Relaxed structures: Fd-3m ZnGa2O4(110) on F-43m SiC(110)

1 cell of ZnGa2O4(110) on 4 of SiC(110), with [1-10] along [1-10]; the film is strained by +4.5% and +4.5% in the plane and −2.9% along its normal. The learned potential PET-MAD placed the film on the substrate, for up to three pairs of terminations. DFT then relaxed up to 6 Å on each side of the interface, with the rest of the substrate held and the rest of the film rigid, and the same atoms of each slab alone.

The strained slab of Fd-3m ZnGa2O4(110) alone (28 Ga, 56 O and 14 Zn atoms), relaxed in r2SCAN+rVV10:
98
Lattice="6.1523 0 0 0 8.7007 0 0 0 33.6" pbc="T T F"
O 1.823 0.17 6.708
O 1.823 5.237 7.018
Ga 1.822 7.155 7.072
Zn 1.822 1.604 8.016
O 0.276 2.926 8.292
O 3.369 2.925 8.293
Ga 0.448 4.789 8.386
Ga 3.197 4.789 8.386
O 0.374 6.867 8.358
O 3.27 6.867 8.358
Zn 4.898 7.82 8.644
Ga 4.899 2.647 9.415
O 4.899 4.834 9.378
O 4.898 0.668 9.742
O 1.822 5.053 9.725
O 1.822 0.401 9.792
Ga 1.822 7.099 9.771
Ga 0.297 0.6 11.1
Ga 3.347 0.6 11.1
O 0.116 2.575 11.086
O 3.528 2.575 11.086
Zn 4.898 5.994 11.089
O 0.399 7.219 11.124
O 3.245 7.219 11.124
Zn 1.822 3.65 11.156
O 1.821 0.431 12.398
O 4.898 0.664 12.398
Ga 4.899 2.723 12.515
Ga 1.822 7.073 12.513
O 4.898 4.781 12.632
O 1.822 5.014 12.631
Zn 1.822 1.685 13.944
O 0.141 2.861 13.943
O 3.504 2.859 13.942
Ga 0.284 4.898 13.944
Ga 3.359 4.897 13.943
O 0.428 6.935 13.943
O 3.216 6.935 13.943
Zn 4.898 8.109 13.942
O 4.897 4.781 15.256
O 1.822 5.014 15.255
Ga 4.898 2.723 15.37
Ga 1.822 7.073 15.372
O 1.822 0.43 15.489
O 4.898 0.663 15.489
Ga 0.283 0.547 16.8
Ga 3.361 0.548 16.801
O 0.14 2.584 16.8
O 3.504 2.585 16.801
Zn 1.822 3.758 16.8
Zn 4.898 6.035 16.801
O 0.428 7.209 16.8
O 3.217 7.211 16.8
O 1.821 0.431 18.113
O 4.898 0.664 18.113
Ga 4.899 2.723 18.23
Ga 1.822 7.073 18.228
O 4.898 4.781 18.346
O 1.822 5.014 18.346
Zn 1.822 1.685 19.659
O 0.141 2.861 19.658
O 3.504 2.859 19.657
Ga 0.284 4.898 19.658
Ga 3.359 4.897 19.658
O 0.428 6.935 19.658
O 3.216 6.935 19.657
Zn 4.898 8.109 19.657
O 4.897 4.781 20.971
O 1.822 5.014 20.97
Ga 4.898 2.723 21.085
Ga 1.822 7.073 21.087
O 1.822 0.43 21.204
O 4.898 0.663 21.204
Zn 1.821 3.649 22.44
Ga 0.297 0.602 22.502
Ga 3.346 0.602 22.503
O 0.117 2.578 22.516
O 3.525 2.577 22.516
Zn 4.898 5.997 22.511
O 0.396 7.22 22.476
O 3.247 7.219 22.477
O 1.821 0.397 23.81
Ga 1.821 7.098 23.827
O 4.898 0.671 23.861
O 1.822 5.055 23.875
Ga 4.898 2.649 24.188
O 4.898 4.831 24.221
Zn 4.899 7.838 24.976
Ga 0.446 4.793 25.212
Ga 3.199 4.794 25.211
O 0.366 6.864 25.246
O 3.279 6.865 25.245
O 0.276 2.929 25.314
O 3.37 2.93 25.317
Zn 1.824 1.614 25.586
Ga 1.824 7.156 26.527
O 1.823 5.241 26.578
O 1.822 0.171 26.889
